Relaxed point defects in Ag3NSeO3 (R3c)

Each is one defect in a periodic cell, named by the atoms that it adds and removes. Nearby atoms may have rearranged, and its site needn't be the most stable one. Unless it was free, the lattice is the bulk crystal's, which may come from another functional.

One interstitial Cl atom (Ag24ClN8O24Se8, charge +1), loosely relaxed in HSE06:
65
Lattice="0 9.7713 3.8515 8.4622 -4.8857 3.8515 8.4622 4.8857 -3.8515" pbc="T T T"
N 8.526 4.803 -2.927
N 12.625 2.451 -1.229
Se 8.54 4.826 -1.219
N 8.35 9.619 -1.003
N 4.205 2.699 -0.921
O 7.372 3.825 -0.559
O 9.997 4.381 -0.558
O 8.218 6.35 -0.607
Ag 11.441 6.031 -0.102
Ag 6.227 6.856 0.003
Ag 7.926 1.817 0.056
Se 12.641 2.322 0.472
N 4.263 7.405 0.663
N 12.807 7.651 0.674
Se 8.357 9.711 0.7
Se 4.308 2.601 0.794
N 8.348 -0.123 0.881
O 13.884 1.342 1.001
O 11.218 1.771 1.133
O 12.939 3.803 1.193
O 8.695 11.255 1.24
O 5.454 1.504 1.29
O 9.544 8.73 1.345
O 2.844 2.027 1.353
O 6.908 9.304 1.396
O 4.649 4.06 1.489
Ag 4.811 -0.506 1.913
Ag 14.966 4.312 1.891
Ag 10.692 11.742 1.864
Ag 13.393 -0.437 2.05
Ag 9.805 3.277 2.007
Ag 6.764 4.533 1.988
Ag 1.322 3.36 2.103
Ag 9.109 6.76 2.104
Ag 5.663 11.018 2.051
Se 12.765 7.319 2.344
Ag 10.555 -2.479 2.411
O 11.742 5.974 2.374
Se 4.234 7.38 2.414
Se 8.383 -0.053 2.579
O 2.951 6.433 2.891
N 8.686 4.866 2.952
O 5.648 6.688 2.958
O 14.197 6.821 3.027
O 9.865 -0.541 3.236
O 8.223 1.49 3.173
O 4.102 8.799 3.246
O 7.241 -1.024 3.293
O 12.22 8.553 3.296
Ag 12.307 4.22 3.391
Ag 11.337 0.994 3.836
Ag 6.258 2.157 3.805
Ag 10.232 9.148 3.846
Ag 3.501 4.58 3.872
Ag 7.042 8.132 3.908
Ag 15.569 8.287 3.931
Ag 2.005 9.292 3.898
Ag 7.83 -3.069 3.983
Se 8.46 4.856 4.647
O 6.9 4.402 5.039
Cl 11.568 5.611 5.065
O 9.42 3.747 5.416
O 8.641 6.362 5.362
Ag 5.508 5.9 5.66
Ag 8.831 1.742 5.854

One interstitial Cl atom (Ag24ClN8O24Se8, atomic moments summing to 0.9 μB), loosely relaxed in HSE06:
65
Lattice="0 9.7713 3.8515 8.4622 -4.8857 3.8515 8.4622 4.8857 -3.8515" pbc="T T T"
N 8.539 4.729 -3.02
Se 8.56 4.795 -1.315
N 12.682 2.484 -1.227
N 4.311 2.841 -0.987
N 8.339 9.573 -0.975
O 10.023 4.344 -0.666
O 8.266 6.335 -0.729
O 7.392 3.825 -0.616
Ag 11.416 5.975 -0.108
Ag 7.91 1.819 0.042
Ag 6.322 6.864 0.03
Se 12.68 2.46 0.475
Se 4.299 2.634 0.714
N 12.704 7.567 0.703
Se 8.365 9.693 0.728
N 4.372 7.321 0.766
N 8.356 -0.108 0.888
O 13.955 1.571 1.09
O 11.28 1.84 1.136
O 12.879 3.991 1.117
O 5.446 1.537 1.216
O 2.817 2.026 1.184
O 8.743 11.233 1.248
O 9.517 8.683 1.383
O 6.911 9.325 1.431
O 4.567 4.052 1.521
Ag 10.754 11.755 1.839
Ag 4.845 -0.462 1.892
Ag 14.888 4.434 1.949
Ag 6.705 4.455 1.93
Ag 9.847 3.264 2.017
Ag 5.636 11.057 1.976
Ag 13.46 -0.256 2.058
Ag 1.327 3.33 2.087
Ag 9.066 6.684 2.081
Ag 10.58 -2.304 2.314
Se 12.631 7.33 2.392
Se 4.341 7.28 2.493
Se 8.374 -0.026 2.587
O 11.502 6.142 2.636
N 8.609 4.768 2.896
O 2.989 6.432 2.994
O 5.715 6.525 3.061
O 14.072 6.796 3.059
O 9.878 -0.437 3.237
O 8.118 1.502 3.177
O 7.287 -1.051 3.305
O 4.298 8.697 3.345
O 12.252 8.702 3.252
Ag 12.262 4.158 3.481
Ag 6.139 2.086 3.815
Ag 2.074 9.301 3.81
Ag 10.262 9.267 3.845
Ag 7.889 -3.13 3.869
Ag 11.345 1.051 3.9
Ag 3.476 4.525 3.885
Ag 15.511 8.259 3.879
Ag 7.098 8.062 3.951
Se 8.383 4.767 4.591
O 6.838 4.3 5.029
O 9.366 3.66 5.335
O 8.568 6.281 5.263
Cl 11.514 5.507 5.367
Ag 5.498 5.843 5.708
Ag 8.817 1.687 5.873

One interstitial Cl atom (Ag24ClN8O24Se8, charge -1), relaxed in HSE06:
65
Lattice="0 9.7713 3.8515 8.4622 -4.8857 3.8515 8.4622 4.8857 -3.8515" pbc="T T T"
N 8.546 4.7 -3.034
N 12.689 2.443 -1.252
Se 8.623 4.808 -1.34
N 8.337 9.539 -0.991
N 4.611 2.873 -0.919
O 8.345 6.36 -0.775
O 10.108 4.372 -0.729
O 7.487 3.864 -0.574
Ag 11.414 6.013 -0.106
Ag 7.85 1.826 0.032
Ag 6.403 6.866 0.018
Se 12.696 2.478 0.449
Se 4.388 2.645 0.722
Se 8.361 9.661 0.712
N 4.453 7.258 0.779
N 12.634 7.571 0.775
N 8.323 -0.085 0.896
O 13.984 1.62 1.076
O 11.303 1.845 1.12
O 2.864 2.053 1.118
O 12.87 4.022 1.053
O 8.735 11.199 1.24
O 5.452 1.5 1.326
O 9.507 8.653 1.378
O 6.906 9.273 1.399
O 4.571 4.026 1.627
Ag 10.749 11.745 1.813
Ag 4.794 -0.496 1.855
Ag 6.713 4.47 1.86
Ag 1.372 3.348 2.029
Ag 9.894 3.253 2.017
Ag 14.849 4.452 1.96
Ag 5.56 10.928 1.994
Ag 13.53 -0.186 2.101
Ag 9.062 6.651 2.086
Ag 10.7 -2.023 2.273
Se 4.388 7.239 2.489
Se 12.581 7.339 2.461
Se 8.327 0.022 2.592
O 11.452 6.171 2.74
N 8.608 4.712 2.863
O 3.008 6.43 2.99
O 5.737 6.482 3.115
O 14.028 6.803 3.117
O 8.015 1.542 3.159
O 7.297 -1.053 3.318
O 9.836 -0.292 3.277
O 4.357 8.677 3.301
O 12.236 8.738 3.295
Ag 12.243 4.152 3.572
Ag 7.98 -3.163 3.756
Ag 6.031 2.041 3.832
Ag 2.092 9.321 3.792
Ag 10.226 9.331 3.82
Ag 11.359 1.125 3.871
Ag 3.457 4.524 3.897
Ag 15.489 8.244 3.913
Ag 7.109 8.047 3.979
Se 8.322 4.699 4.549
O 6.786 4.178 4.966
O 8.405 6.218 5.198
O 9.325 3.618 5.309
Cl 11.371 5.585 5.497
Ag 5.489 5.758 5.71
Ag 8.789 1.66 5.871
